Relaxed structures from a DFT study of N on S's site in free-standing monolayer MoS2 (2H) under 2% biaxial compression

They can include metastable forms and reference structures, such as a clean host or a free molecule. Learned potentials proposed many of the starting structures, and made any amorphous part.

A slab (Mo36NS71, charge +1, net moment 2 μB), relaxed in HSE06:
108
Lattice="18.5239 0 0 -9.262 16.0422 0 0 0 19" pbc="T T F"
S 0.003 1.783 7.812
S 3.105 1.779 7.981
S 6.181 1.784 8.029
S 9.264 1.785 8.042
S 12.341 1.781 8.028
S 15.419 1.782 7.98
S -1.551 4.469 7.981
S 1.549 4.474 7.981
S 4.64 4.46 8.022
S 7.721 4.456 8.044
S 10.802 4.459 8.044
S 13.888 4.461 8.023
S -3.093 7.137 8.029
S 0.002 7.148 8.012
S 3.091 7.135 8.028
S 6.176 7.132 8.044
S 9.264 7.13 8.05
S 12.346 7.129 8.044
S -4.631 9.803 8.043
S -1.546 9.806 8.036
S 1.543 9.81 8.036
S 4.635 9.803 8.041
S 7.718 9.798 8.044
S 10.804 9.802 8.044
S -6.172 12.468 8.029
S -3.085 12.475 8.036
S 0.002 12.478 8.039
S 3.083 12.471 8.035
S 6.169 12.471 8.028
S 9.264 12.47 8.023
S -7.71 15.139 7.982
S -4.613 15.142 8.012
S -1.539 15.147 8.036
S 4.617 15.142 8.011
S 7.708 15.135 7.98
S 1.537 15.151 8.035
Mo -0.002 0.066 9.498
Mo -1.487 2.639 9.497
Mo 1.49 2.643 9.497
Mo 3.087 -0.001 9.558
Mo 6.174 0.002 9.597
Mo 9.26 0.001 9.609
Mo 15.44 0.002 9.555
Mo 4.618 2.672 9.58
Mo 7.716 2.671 9.609
Mo 10.811 2.675 9.609
Mo 13.902 2.671 9.58
Mo -3.077 5.341 9.58
Mo -0.003 5.346 9.557
Mo 3.081 5.338 9.58
Mo 6.172 5.346 9.608
Mo 9.26 5.347 9.617
Mo 12.354 5.343 9.608
Mo -1.542 8.016 9.596
Mo 1.544 8.02 9.596
Mo 4.627 8.019 9.609
Mo 7.718 8.019 9.617
Mo 10.808 8.023 9.618
Mo 13.893 8.018 9.61
Mo -6.176 10.696 9.61
Mo -3.086 10.696 9.609
Mo -0.002 10.694 9.607
Mo 3.089 10.692 9.609
Mo 6.178 10.699 9.609
Mo 9.26 10.7 9.608
Mo -7.72 13.381 9.581
Mo -4.635 13.372 9.597
Mo -1.544 13.366 9.608
Mo 1.546 13.37 9.607
Mo 4.63 13.371 9.596
Mo 7.721 13.376 9.58
Mo 3.091 16.04 9.596
N 0.006 1.784 10.479
S 3.026 1.78 11.114
S 15.497 1.783 11.113
S -1.512 4.4 11.114
S 1.512 4.406 11.113
S -7.75 15.207 11.114
S 7.748 15.201 11.113
S 6.152 1.783 11.166
S 9.264 1.783 11.179
S 12.37 1.779 11.165
S 4.612 4.445 11.16
S 13.916 4.444 11.16
S 7.711 4.451 11.182
S 10.811 4.454 11.182
S -3.078 7.113 11.166
S 0.002 7.108 11.154
S 3.076 7.11 11.165
S 6.167 7.127 11.182
S 9.264 7.13 11.188
S 12.355 7.123 11.182
S -4.629 9.804 11.179
S -1.543 9.794 11.174
S 1.541 9.798 11.174
S 4.633 9.804 11.179
S 7.718 9.809 11.182
S 10.803 9.812 11.183
S -6.185 12.494 11.166
S -3.095 12.483 11.175
S 0.002 12.478 11.177
S 3.093 12.479 11.174
S 6.183 12.497 11.165
S 9.264 12.502 11.16
S -4.648 15.163 11.155
S -1.551 15.152 11.174
S 1.549 15.155 11.174
S 4.653 15.163 11.153

A slab (Mo36NS71, charge +1), relaxed in rev-vdW-DF2:
108
Lattice="18.6397 0 0 -9.3199 16.1425 0 0 0 19" pbc="T T F"
S 0 1.794 7.798
S 3.125 1.789 7.986
S 6.224 1.792 8.014
S 9.32 1.796 8.019
S 12.416 1.792 8.015
S 15.514 1.789 7.986
S -1.559 4.503 7.986
S 1.559 4.502 7.987
S 4.662 4.486 8.012
S 7.768 4.486 8.02
S 10.872 4.486 8.02
S 13.977 4.486 8.012
S -3.11 7.184 8.015
S 0 7.195 8
S 3.11 7.184 8.015
S 6.215 7.174 8.02
S 9.32 7.174 8.022
S 12.424 7.174 8.02
S -4.662 9.863 8.019
S -1.555 9.87 8.014
S 1.555 9.87 8.014
S 4.662 9.863 8.019
S 7.768 9.863 8.019
S 10.872 9.863 8.02
S -6.206 12.547 8.014
S 6.206 12.547 8.015
S -3.103 12.551 8.014
S 0 12.555 8.014
S 3.103 12.551 8.014
S 9.32 12.552 8.012
S -7.753 15.231 7.986
S -4.642 15.236 7.999
S -1.548 15.244 8.014
S 1.548 15.244 8.014
S 4.642 15.235 8
S 7.753 15.232 7.986
Mo 0 0.062 9.526
Mo -1.5 2.66 9.526
Mo 1.5 2.659 9.527
Mo 9.32 0.001 9.607
Mo 4.659 2.684 9.592
Mo 7.767 2.692 9.609
Mo 10.873 2.692 9.609
Mo 13.982 2.684 9.592
Mo -3.1 5.383 9.592
Mo 0 5.39 9.575
Mo 3.1 5.383 9.592
Mo 6.21 5.379 9.608
Mo 9.32 5.381 9.611
Mo 12.429 5.379 9.608
Mo -4.661 8.07 9.609
Mo -1.552 8.074 9.601
Mo 1.552 8.074 9.601
Mo 4.662 8.07 9.609
Mo 7.767 8.071 9.611
Mo 10.873 8.071 9.611
Mo -3.108 10.761 9.607
Mo 0 10.763 9.605
Mo 3.108 10.761 9.607
Mo 6.215 10.761 9.609
Mo 9.32 10.765 9.608
Mo 12.425 10.761 9.609
Mo -7.761 13.456 9.592
Mo -4.657 13.452 9.601
Mo -1.552 13.452 9.605
Mo 1.552 13.452 9.605
Mo 4.657 13.452 9.601
Mo 7.761 13.456 9.592
Mo -6.205 16.138 9.574
Mo -3.105 16.14 9.601
Mo 3.104 16.14 9.601
Mo 6.205 16.138 9.575
N 0 1.794 10.458
S 3.068 1.789 11.145
S 15.573 1.789 11.146
S -1.529 4.452 11.146
S 1.529 4.453 11.145
S -7.782 15.282 11.145
S 7.782 15.282 11.145
S 6.208 1.79 11.19
S 9.32 1.794 11.199
S 12.432 1.79 11.191
S 4.648 4.477 11.187
S 7.764 4.484 11.2
S 10.876 4.484 11.201
S 13.992 4.477 11.188
S -3.101 7.171 11.191
S 0 7.171 11.186
S 3.101 7.172 11.191
S 6.212 7.172 11.2
S 9.32 7.175 11.202
S 12.428 7.172 11.201
S -4.66 9.865 11.199
S -1.552 9.865 11.196
S 1.553 9.865 11.196
S 4.66 9.864 11.199
S 7.768 9.867 11.2
S 10.872 9.867 11.2
S -6.213 12.562 11.191
S -3.106 12.556 11.195
S 0 12.555 11.196
S 3.106 12.556 11.195
S 6.213 12.562 11.191
S 9.32 12.569 11.187
S -4.663 15.247 11.186
S -1.554 15.245 11.195
S 1.554 15.245 11.196
S 4.663 15.247 11.186

A slab (Mo36NS71, net moment 1 μB), relaxed in rev-vdW-DF2:
108
Lattice="18.6397 0 0 -9.3199 16.1425 0 0 0 19" pbc="T T F"
S 0 1.794 7.789
S 3.123 1.793 7.967
S 6.221 1.793 8.013
S 9.32 1.795 8.026
S 12.418 1.793 8.012
S 15.517 1.792 7.966
S -1.56 4.499 7.966
S 1.561 4.499 7.967
S 4.667 4.488 8.007
S 7.769 4.486 8.027
S 10.87 4.486 8.027
S 13.973 4.488 8.007
S -3.111 7.182 8.012
S 0 7.192 7.996
S 3.111 7.182 8.013
S 6.216 7.176 8.027
S 9.32 7.174 8.033
S 12.424 7.176 8.027
S -4.662 9.864 8.026
S -1.555 9.87 8.02
S 1.555 9.87 8.02
S 4.661 9.864 8.026
S 7.767 9.862 8.027
S 10.873 9.862 8.027
S -6.209 12.548 8.013
S 6.209 12.548 8.013
S 9.32 12.547 8.007
S -3.103 12.552 8.02
S 0 12.555 8.023
S 3.103 12.552 8.02
S -7.757 15.232 7.967
S -4.645 15.237 7.996
S -1.548 15.244 8.02
S 1.548 15.244 8.02
S 4.645 15.237 7.996
S 7.757 15.232 7.967
Mo 0 0.068 9.504
Mo -1.495 2.657 9.503
Mo 1.495 2.657 9.504
Mo 3.105 0.001 9.561
Mo 6.211 0 9.601
Mo 9.32 0.001 9.613
Mo 12.429 0 9.6
Mo 15.534 0.001 9.56
Mo 4.651 2.688 9.585
Mo 7.763 2.69 9.613
Mo 10.877 2.69 9.613
Mo 13.989 2.688 9.585
Mo -3.099 5.374 9.585
Mo 0 5.379 9.56
Mo 3.099 5.374 9.585
Mo 6.21 5.379 9.612
Mo 9.32 5.38 9.621
Mo 12.43 5.379 9.611
Mo -4.658 8.069 9.613
Mo -1.552 8.069 9.6
Mo 1.552 8.069 9.6
Mo 4.658 8.069 9.613
Mo 7.766 8.072 9.621
Mo 10.874 8.072 9.621
Mo -6.215 10.765 9.613
Mo -3.107 10.761 9.613
Mo 0 10.761 9.611
Mo 3.107 10.761 9.613
Mo 6.214 10.765 9.613
Mo 9.32 10.766 9.612
Mo -7.769 13.462 9.585
Mo -4.661 13.454 9.601
Mo -1.554 13.452 9.611
Mo 1.554 13.452 9.611
Mo 4.661 13.454 9.6
Mo 7.769 13.462 9.585
N 0 1.794 10.496
S 3.046 1.794 11.138
S 15.593 1.794 11.137
S -1.523 4.432 11.137
S 1.523 4.432 11.137
S -7.797 15.298 11.138
S 7.797 15.298 11.138
S 6.193 1.793 11.19
S 9.32 1.794 11.203
S 12.447 1.792 11.189
S 4.64 4.473 11.184
S 7.76 4.481 11.206
S 10.88 4.481 11.205
S 14 4.472 11.183
S -3.096 7.157 11.189
S 0 7.153 11.178
S 3.096 7.158 11.19
S 6.207 7.17 11.206
S 9.32 7.174 11.211
S 12.432 7.17 11.205
S -4.66 9.865 11.203
S -1.552 9.858 11.198
S 1.552 9.858 11.198
S 4.66 9.865 11.203
S 7.767 9.872 11.206
S 10.872 9.872 11.206
S -6.222 12.573 11.19
S -3.112 12.559 11.198
S 0 12.555 11.201
S 3.112 12.56 11.198
S 6.222 12.573 11.19
S 9.32 12.579 11.184
S -1.56 15.248 11.198
S 1.56 15.248 11.198
S -4.679 15.257 11.179
S 4.679 15.257 11.178

A slab (Mo36NS71, charge -1), relaxed in rev-vdW-DF2:
108
Lattice="18.6397 0 0 -9.3199 16.1425 0 0 0 19" pbc="T T F"
S 0.002 1.793 7.784
S 3.116 1.798 7.968
S 6.217 1.793 8.017
S 9.319 1.793 8.031
S 12.423 1.793 8.013
S 15.525 1.797 7.962
S -1.56 4.491 7.964
S 1.561 4.489 7.966
S 4.668 4.489 8.01
S 7.769 4.484 8.034
S 10.87 4.484 8.032
S 13.972 4.489 8.008
S -3.109 7.179 8.015
S 0 7.186 8
S 3.109 7.178 8.016
S 6.215 7.176 8.034
S 9.32 7.174 8.041
S 12.425 7.177 8.033
S -4.66 9.865 8.032
S -1.554 9.869 8.026
S 1.554 9.868 8.026
S 4.66 9.864 8.032
S 7.765 9.862 8.034
S 10.874 9.862 8.034
S 9.32 12.545 8.01
S -6.211 12.552 8.017
S -3.104 12.553 8.027
S -0.001 12.555 8.03
S 3.104 12.553 8.025
S 6.212 12.552 8.014
S -7.765 15.237 7.968
S -4.651 15.24 8.002
S -1.55 15.244 8.027
S 1.55 15.244 8.025
S 4.651 15.24 7.998
S 7.768 15.236 7.965
Mo 0.001 0.089 9.502
Mo -1.478 2.647 9.499
Mo 1.477 2.647 9.503
Mo 3.098 0.006 9.563
Mo 6.207 0.001 9.606
Mo 9.32 -0.001 9.618
Mo 12.433 0 9.602
Mo 15.543 0.005 9.559
Mo 4.648 2.692 9.589
Mo 7.761 2.687 9.619
Mo 10.879 2.687 9.616
Mo 13.993 2.691 9.584
Mo -3.101 5.37 9.586
Mo 0 5.37 9.561
Mo 3.101 5.369 9.588
Mo 6.21 5.379 9.617
Mo 9.32 5.378 9.627
Mo 12.43 5.378 9.615
Mo -4.655 8.068 9.618
Mo -1.551 8.065 9.604
Mo 1.55 8.066 9.605
Mo 4.655 8.068 9.619
Mo 7.765 8.072 9.627
Mo 10.875 8.072 9.627
Mo -6.214 10.768 9.619
Mo -3.106 10.762 9.619
Mo 0 10.761 9.617
Mo 3.106 10.762 9.618
Mo 6.214 10.768 9.618
Mo 9.32 10.766 9.616
Mo -7.774 13.462 9.588
Mo -4.663 13.457 9.606
Mo -1.554 13.452 9.618
Mo 1.555 13.452 9.616
Mo 4.664 13.457 9.603
Mo 7.774 13.462 9.587
N -0.001 1.795 10.557
S 3.031 1.802 11.144
S 15.609 1.8 11.14
S -1.523 4.415 11.141
S 1.521 4.414 11.143
S -7.811 15.308 11.143
S 7.811 15.308 11.142
S 6.186 1.794 11.195
S 9.321 1.792 11.206
S 12.456 1.793 11.191
S 4.638 4.472 11.187
S 7.759 4.479 11.211
S 10.882 4.479 11.209
S 14.003 4.471 11.183
S -3.093 7.149 11.193
S 0 7.141 11.179
S 3.092 7.15 11.194
S 6.205 7.17 11.211
S 9.32 7.174 11.216
S 12.435 7.169 11.21
S -4.659 9.864 11.207
S -1.552 9.854 11.203
S 1.552 9.855 11.203
S 4.659 9.866 11.207
S 7.766 9.874 11.21
S 10.873 9.874 11.211
S -6.228 12.579 11.195
S -3.114 12.561 11.204
S 0.001 12.555 11.207
S 3.116 12.562 11.201
S 6.227 12.58 11.193
S 9.319 12.58 11.186
S -1.562 15.25 11.203
S 1.564 15.25 11.201
S -4.688 15.262 11.181
S 4.69 15.262 11.176
